Relaxed structures from a DFT study of these cases:
- the Mg-O pair (Mg on Al's site and interstitial O) in Al (Fm-3m); 108-site supercell
- Mg on Al's site in Al (Fm-3m); 108-site supercell
- interstitial O in Al (Fm-3m); 108-site supercell

They can include metastable forms, forms that only their symmetry keeps from distorting, and reference structures, such as a clean host or a free molecule. Many lattices were held, and may come from another functional. Learned potentials proposed many of the starting structures, and made any amorphous part.

A supercell with Mg in place of Al (107 Al and 1 Mg atoms), relaxed in r2SCAN:
108
Lattice="0 0 11.9621 11.9621 0 0 0 11.9621 0" pbc="T T T"
Al 0.003 0 0
Al 3.984 0 0
Mg 7.975 0 0
Al 1.994 1.993 0
Al 5.957 2.018 0
Al 9.993 2.018 0
Al 0.007 3.994 0
Al 3.981 3.994 0
Al 7.975 3.991 0
Al 1.994 5.981 0
Al 5.981 5.981 0
Al 9.968 5.981 0
Al 0.007 7.968 0
Al 3.981 7.968 0
Al 7.975 7.971 0
Al 5.957 9.944 0
Al 9.993 9.944 0
Al 1.994 9.969 0
Al 1.994 0 1.993
Al 5.957 0 2.018
Al 9.993 0 2.018
Al 0.009 1.999 1.999
Al 3.979 1.999 1.999
Al 7.975 2.018 2.018
Al 1.994 3.991 1.997
Al 5.976 3.996 1.999
Al 9.974 3.996 1.999
Al 0.004 5.981 1.997
Al 3.984 5.981 1.997
Al 7.975 5.981 1.993
Al 1.994 7.971 1.997
Al 5.976 7.966 1.999
Al 9.974 7.966 1.999
Al 7.975 9.944 2.018
Al 0.009 9.963 1.999
Al 3.979 9.963 1.999
Al 0.007 0 3.994
Al 3.981 0 3.994
Al 7.975 0 3.991
Al 1.994 1.997 3.991
Al 5.976 1.999 3.996
Al 9.974 1.999 3.996
Al 0.003 3.99 3.99
Al 3.985 3.99 3.99
Al 7.975 3.994 3.994
Al 1.994 5.981 3.986
Al 5.978 5.981 3.991
Al 9.971 5.981 3.991
Al 0.003 7.972 3.99
Al 3.985 7.972 3.99
Al 7.975 7.968 3.994
Al 1.994 9.965 3.991
Al 5.976 9.963 3.996
Al 9.974 9.963 3.996
Al 1.994 0 5.981
Al 5.981 0 5.981
Al 9.968 0 5.981
Al 0.004 1.997 5.981
Al 3.984 1.997 5.981
Al 7.975 1.993 5.981
Al 1.994 3.986 5.981
Al 5.978 3.991 5.981
Al 9.971 3.991 5.981
Al 3.989 5.981 5.981
Al 7.975 5.981 5.981
Al 11.961 5.981 5.981
Al 1.994 7.976 5.981
Al 5.978 7.971 5.981
Al 9.971 7.971 5.981
Al 0.004 9.965 5.981
Al 3.984 9.965 5.981
Al 7.975 9.969 5.981
Al 0.007 0 7.968
Al 3.981 0 7.968
Al 7.975 0 7.971
Al 1.994 1.997 7.971
Al 5.976 1.999 7.966
Al 9.974 1.999 7.966
Al 0.003 3.99 7.972
Al 3.985 3.99 7.972
Al 7.975 3.994 7.968
Al 1.994 5.981 7.976
Al 5.978 5.981 7.971
Al 9.971 5.981 7.971
Al 0.003 7.972 7.972
Al 3.985 7.972 7.972
Al 7.975 7.968 7.968
Al 1.994 9.965 7.971
Al 5.976 9.963 7.966
Al 9.974 9.963 7.966
Al 5.957 0 9.944
Al 9.993 0 9.944
Al 7.975 2.018 9.944
Al 7.975 9.944 9.944
Al 1.994 0 9.969
Al 0.009 1.999 9.963
Al 3.979 1.999 9.963
Al 1.994 3.991 9.965
Al 5.976 3.996 9.963
Al 9.974 3.996 9.963
Al 0.004 5.981 9.965
Al 3.984 5.981 9.965
Al 7.975 5.981 9.969
Al 1.994 7.971 9.965
Al 5.976 7.966 9.963
Al 9.974 7.966 9.963
Al 0.009 9.963 9.963
Al 3.979 9.963 9.963

A supercell with Mg in place of Al and interstitial O (107 Al, 1 Mg and 1 O atoms), relaxed in r2SCAN:
109
Lattice="0 0 11.9621 11.9621 0 0 0 11.9621 0" pbc="T T T"
Al 3.95 0 0
Al 1.989 1.999 0
Al 3.979 3.999 0.001
Al 9.974 5.976 0
Al 7.975 7.937 0
Al 0.012 7.967 0.001
Al 3.969 7.956 -0.001
O 6.906 10.893 1.069
Al 1.98 0.003 1.995
Al 10.021 0.002 2.018
Al 0.016 2.004 1.996
Al 3.958 2.02 2.002
Al 7.976 2.046 2.018
Al 1.984 4.001 2
Al 5.976 4.005 1.999
Al 9.979 4.003 1.996
Al 0.014 5.972 2
Al 3.982 5.975 1.993
Al 7.978 5.967 1.995
Al 5.977 7.93 1.997
Al 9.995 7.945 2.002
Al 1.987 7.97 1.993
Al 0.017 9.963 1.999
Al 3.943 9.965 1.997
Al 5.897 0.092 2.078
Al 8.067 9.884 2.078
Al 3.969 0.001 4.006
Al 7.975 0 4.025
Al 1.983 2.006 4.001
Al 5.973 2.02 4.017
Al 9.977 2.003 3.999
Al 0.004 3.991 3.989
Al 3.976 4.003 3.999
Al 7.973 3.999 3.996
Al 1.992 5.98 3.987
Al 5.982 5.975 3.992
Al 9.981 5.971 4.001
Al 0.015 7.964 3.999
Al 3.98 7.967 3.995
Al 7.975 7.956 4.006
Al 1.987 9.969 3.992
Al 5.977 9.965 4.032
Al 9.995 9.96 4.017
Al 0.012 11.961 3.996
Al 1.986 0.005 5.989
Al 5.98 0.003 5.995
Al 9.974 0 5.986
Al 0.003 1.997 5.98
Al 3.974 2.006 5.992
Al 7.974 1.999 5.986
Al 1.988 3.993 5.987
Al 5.975 4.001 5.991
Al 9.972 3.991 5.98
Al 0.006 5.975 5.987
Al 3.988 5.98 5.982
Al 7.979 5.973 5.989
Al 1.992 7.975 5.982
Al 5.982 7.97 5.988
Al 9.981 7.962 5.992
Al 0.014 9.962 5.991
Al 3.982 9.969 5.988
Al 7.978 9.967 5.995
Al 0.016 0.005 7.959
Al 7.976 0.001 7.966
Al 1.995 1.997 7.972
Al 5.978 2.004 7.959
Al 9.983 2.008 7.956
Al 0.008 3.996 7.966
Al 3.986 3.991 7.971
Al 7.98 4.003 7.959
Al 1.988 5.975 7.969
Al 5.975 5.972 7.961
Al 9.972 5.982 7.972
Al 0.004 7.973 7.971
Al 3.976 7.964 7.96
Al 7.973 7.967 7.963
Al 1.984 9.962 7.961
Al 5.976 9.963 7.957
Al 9.979 9.966 7.959
Al 3.979 11.961 7.963
Al 5.956 0.002 9.916
Al 10.011 0.002 9.926
Al 7.976 2.036 9.926
Al 5.973 7.945 9.942
Al 7.976 9.944 9.916
Al 3.958 9.96 9.942
Al 1.989 0 9.963
Al 0.019 2.008 9.954
Al 3.976 2.003 9.96
Al 1.995 3.991 9.965
Al 5.978 4.003 9.958
Al 9.983 4.006 9.954
Al 0.003 5.982 9.965
Al 3.974 5.971 9.956
Al 7.974 5.976 9.963
Al 1.983 7.962 9.956
Al 9.977 7.963 9.96
Al 0.016 9.966 9.958
Mg 8.038 0.063 11.899
Al 5.897 9.884 11.87
Al 0.009 0.001 11.961
Al 5.956 2.046 11.961
Al 10.011 2.036 11.961
Al 0.016 4.003 11.957
Al 7.976 3.997 11.961
Al 1.986 5.973 11.957
Al 5.98 5.967 11.959
Al 10.021 9.944 11.961
Al 1.98 9.967 11.959

A supercell with Mg in place of Al and interstitial O (107 Al, 1 Mg and 1 O atoms), relaxed in r2SCAN:
109
Lattice="0 0 11.9621 11.9621 0 0 0 11.9621 0" pbc="T T T"
Al 3.982 0.003 0.005
Al 2 1.991 0.006
Al 5.944 2.019 0.021
Al 9.984 2.01 0.028
Al 0.005 3.992 0.001
Al 3.969 4.005 0.014
Al 7.969 4.017 0.025
Al 1.992 5.979 0.002
Al 5.969 5.995 0.014
Al 9.966 5.988 0.006
Al 0.018 7.957 0.014
Al 3.979 7.967 0.002
Al 7.978 7.969 0.005
Al 5.953 9.94 0.004
Al 9.994 9.931 0.021
Al 2.007 9.957 0.014
Al 0.03 11.956 0.025
Mg 7.965 11.953 0.029
Al 5.954 0.002 2.027
Al 0.009 1.996 2.004
Al 3.971 2.004 2.009
Al 7.972 2.017 2.029
Al 1.991 3.991 1.996
Al 5.963 4.007 2.011
Al 9.971 3.996 2.004
Al 0.003 5.979 1.996
Al 3.979 5.986 2.002
Al 7.969 5.991 2.005
Al 1.999 7.966 2.002
Al 5.974 7.966 2.001
Al 9.979 7.958 2.009
Al 7.977 9.941 2.027
Al 0.019 9.951 2.011
Al 3.979 9.962 2.001
Al 2.004 11.957 2.005
Al 9.992 11.96 2.029
Al 0.008 0.002 3.988
Al 2.003 2.001 3.98
Al 5.973 1.997 3.991
Al 9.975 2 3.985
Al 0.013 4 3.975
Al 3.985 3.99 3.99
Al 7.977 3.996 3.988
Al 1.999 5.986 3.983
Al 5.978 5.98 3.991
Al 9.976 5.99 3.98
Al 0.002 7.972 3.99
Al 3.979 7.966 3.984
Al 7.97 7.959 3.984
Al 1.993 9.966 3.991
Al 5.964 9.951 3.983
Al 9.972 9.961 3.991
Al 3.971 11.958 3.984
Al 7.973 11.961 3.978
Al 1.999 0.002 5.976
Al 9.968 0.001 5.954
Al 0.025 2.001 5.956
Al 3.978 1.995 5.976
Al 7.976 1.993 5.954
Al 2.006 3.998 5.968
Al 5.977 3.993 5.977
Al 9.976 4.012 5.956
Al 0.011 5.993 5.968
Al 3.989 5.98 5.98
Al 7.977 5.986 5.976
Al 1.992 7.976 5.98
Al 5.966 7.959 5.968
Al 9.969 7.966 5.976
Al 7.968 9.945 5.957
Al 0.005 9.964 5.977
Al 3.972 9.953 5.968
Al 5.957 11.956 5.957
Al 10.053 2.078 7.89
Al 7.892 11.879 7.891
Al 0.036 0.002 7.969
Al 2.007 1.997 7.971
Al 5.945 2 7.967
Al 0.026 4.013 7.966
Al 3.978 3.995 7.973
Al 7.977 4.023 7.969
Al 2.004 5.991 7.97
Al 5.974 5.987 7.974
Al 9.972 5.994 7.971
Al 0.008 7.966 7.973
Al 3.975 7.962 7.967
Al 7.973 7.957 7.966
Al 5.954 9.942 7.962
Al 9.975 9.933 7.967
Al 1.999 9.962 7.974
Al 3.97 11.961 7.966
O 8.972 0.997 8.972
Al 5.929 0.003 9.945
Al 7.977 9.917 9.945
Al 2.006 0 9.971
Al 0.038 1.997 9.963
Al 3.97 2 9.965
Al 7.889 2.11 10.025
Al 2 3.995 9.965
Al 5.949 4.024 9.97
Al 9.972 4.025 9.963
Al 0.008 5.988 9.965
Al 3.972 5.993 9.971
Al 7.974 5.994 9.971
Al 2.005 7.96 9.971
Al 5.973 7.962 9.961
Al 9.975 7.957 9.965
Al 0.036 9.937 9.97
Al 3.975 9.96 9.961
Al 10.085 11.877 10.025

A supercell with Mg in place of Al and interstitial O (107 Al, 1 Mg and 1 O atoms), relaxed in r2SCAN:
109
Lattice="0 0 11.9621 11.9621 0 0 0 11.9621 0" pbc="T T T"
Al 3.984 0.001 0.031
Mg 7.996 0.004 0.021
Al 1.991 1.995 0.004
Al 5.965 2.039 0.025
Al 10.005 2.029 0.013
Al 0.007 3.994 0.002
Al 3.984 3.999 0.005
Al 7.987 4.003 0.012
Al 1.982 5.969 0.014
Al 5.98 5.976 0.004
Al 9.968 5.982 0.002
Al 3.978 7.946 0.024
Al 7.976 7.971 0.001
Al 11.956 7.956 0.012
Al 9.998 9.948 0.003
Al 1.968 9.963 0.025
Al 5.958 9.951 0.029
Al 11.958 11.96 0.005
Al 1.989 0 2
Al 5.96 0 2.028
Al 10.002 0.004 2.027
Al 0.01 2.001 2
Al 3.981 2.004 2.005
Al 7.988 2.029 2.03
Al 1.994 3.99 1.996
Al 5.981 4.006 2.01
Al 9.981 4.003 2.006
Al 3.979 5.971 2.008
Al 7.977 5.982 1.993
Al 11.96 5.976 2.002
Al 1.982 7.96 2.01
Al 5.973 7.963 2.005
Al 9.974 7.964 2
Al 7.978 9.948 2.023
Al 3.979 9.962 2.01
Al 11.96 9.957 2.01
Al 3.98 0 3.981
Al 11.958 0.006 3.983
Al 1.981 2.009 3.979
Al 5.975 2.003 3.989
Al 9.975 2.001 3.997
Al -0.001 3.996 3.986
Al 3.98 4 3.979
Al 7.976 3.994 3.995
Al 1.99 5.981 3.987
Al 5.984 5.97 3.98
Al 9.977 5.976 3.986
Al 0.002 7.971 3.99
Al 3.986 7.967 3.983
Al 7.987 7.956 3.981
Al 1.989 9.967 3.985
Al 5.977 9.962 3.983
Al 9.985 9.957 3.985
Al 7.979 11.96 3.983
Al 3.985 9.966 5.949
Al 1.97 0.005 5.957
Al 9.975 0 5.976
Al 3.978 2.02 5.957
Al 7.978 1.995 5.978
Al 11.954 2.009 5.969
Al 1.98 3.999 5.968
Al 5.977 3.998 5.976
Al 9.971 3.99 5.981
Al 0 5.981 5.977
Al 3.99 5.974 5.975
Al 7.988 5.969 5.969
Al 5.986 7.947 5.956
Al 1.989 7.971 5.976
Al 9.985 7.96 5.97
Al 8 9.963 5.955
Al 11.96 9.967 5.977
Al 5.982 11.959 5.951
Al 3.899 0.08 7.886
Al 6.062 9.88 7.883
Al 8.006 0.001 7.971
Al 11.956 0 7.967
Al 1.969 2.02 7.965
Al 5.976 2.027 7.968
Al 9.98 2.004 7.969
Al 3.985 4.002 7.973
Al 7.98 3.999 7.971
Al 11.954 4 7.967
Al 1.988 5.974 7.977
Al 5.981 5.968 7.972
Al 9.982 5.971 7.966
Al 3.987 7.939 7.974
Al 7.999 7.946 7.965
Al 11.958 7.967 7.974
Al 1.961 9.966 7.973
Al 9.985 9.962 7.967
O 4.976 10.953 8.964
Al 10.003 0 9.948
Al 8.004 9.951 9.945
Al 6.038 0.098 10.025
Al 0.002 2.003 9.962
Al 3.981 2.027 9.963
Al 8 2.039 9.952
Al 1.989 3.998 9.965
Al 5.979 4.004 9.966
Al 9.985 4.006 9.969
Al 3.985 5.968 9.968
Al 7.979 5.976 9.968
Al 11.955 5.97 9.971
Al 1.969 7.947 9.973
Al 5.978 7.937 9.965
Al 9.98 7.963 9.96
Al 3.895 9.88 10.049
Al 11.957 9.962 9.964
Al 1.963 11.959 9.969
